Relaxed point defects in Sc5N4Zr (P-3m1)

Each is one defect in a periodic cell, named by the atoms that it adds and removes. Nearby atoms may have rearranged, and its site needn't be the most stable one. Unless it was free, the lattice is the bulk crystal's, which may come from another functional.

One N vacancy (N35Sc45Zr9, net moment 0.1 μB), relaxed in r2SCAN+rVV10:
89
Lattice="-9.5293 0 0 4.7646 -8.2526 0 0 0 15.8612" pbc="T T T"
Sc 1.588 -8.252 0.004
Sc -6.351 -5.503 0.003
Sc -0.002 -5.503 0.003
Sc -4.765 -2.751 0.004
Sc -1.587 -2.751 0.004
Sc -7.941 -2.749 0.003
N -0.014 -7.338 1.309
N 3.19 -7.338 1.309
N -4.756 -4.596 1.309
N -1.597 -4.596 1.309
N 1.588 -4.585 1.309
N -6.358 -1.821 1.309
N -3.176 -1.834 1.312
N 0.005 -1.821 1.309
Sc -4.828 -6.382 2.599
Sc -1.525 -6.382 2.599
Sc 1.588 -6.414 2.558
Sc -6.357 -3.67 2.558
Sc -3.176 -3.675 2.552
Sc 0.004 -3.67 2.558
Sc -7.941 -0.99 2.599
Sc -4.771 -0.913 2.552
Sc -1.582 -0.913 2.552
N 1.588 -8.25 3.95
N -4.758 -8.249 3.933
N -1.595 -8.249 3.933
N -6.344 -5.507 3.921
N -3.176 -5.509 3.933
N -0.009 -5.507 3.921
N -4.766 -2.752 3.95
N -1.586 -2.752 3.95
N -7.941 -2.741 3.921
Sc -3.176 -7.336 5.078
Sc 0.006 -7.338 5.128
Sc 3.17 -7.338 5.128
Sc -4.766 -4.578 5.128
Sc -1.587 -4.578 5.128
Sc 1.588 -4.585 5.126
Sc -6.348 -1.838 5.128
Sc -3.176 -1.834 5.102
Sc -0.005 -1.838 5.128
Zr -4.762 -8.251 7.924
Zr -1.591 -8.251 7.924
Zr -3.176 -5.505 7.924
Zr 0.002 -5.501 7.924
Zr 3.174 -5.501 7.924
Zr 1.588 -2.753 7.924
Zr -4.761 -2.749 7.939
Zr -1.592 -2.749 7.939
Zr -3.176 -0.004 7.939
Sc 1.588 -6.415 10.744
Sc -6.356 -3.67 10.744
Sc 0.003 -3.67 10.744
Sc -4.767 -6.417 10.756
Sc -1.586 -6.417 10.756
Sc -3.176 -3.667 10.757
Sc -7.941 -0.92 10.756
Sc -4.764 -0.918 10.757
Sc -1.589 -0.918 10.757
N -3.176 -5.501 11.913
N -0.001 -5.502 11.925
N 3.177 -5.502 11.925
N -4.764 -2.75 11.924
N -1.589 -2.75 11.924
N 1.588 -2.75 11.925
N -6.352 0 11.913
N -3.176 -0.001 11.924
N -0.001 0 11.913
Sc -3.176 -7.336 13.319
Sc 0.009 -7.329 13.301
Sc 3.167 -7.329 13.301
Sc -4.775 -4.58 13.301
Sc -1.578 -4.58 13.301
Sc 1.588 -4.585 13.311
Sc -6.354 -1.845 13.301
Sc -3.176 -1.834 13.307
Sc 0.002 -1.845 13.301
N -4.756 -6.424 14.561
N -1.597 -6.424 14.561
N 1.588 -6.421 14.552
N -6.351 -3.667 14.552
N -3.176 -3.675 14.56
N -0.002 -3.667 14.552
N -7.941 -0.907 14.561
N -4.771 -0.914 14.56
N -1.582 -0.914 14.56
Sc -3.176 -5.435 15.813
Sc -6.295 -0.034 15.813
Sc -0.058 -0.034 15.813
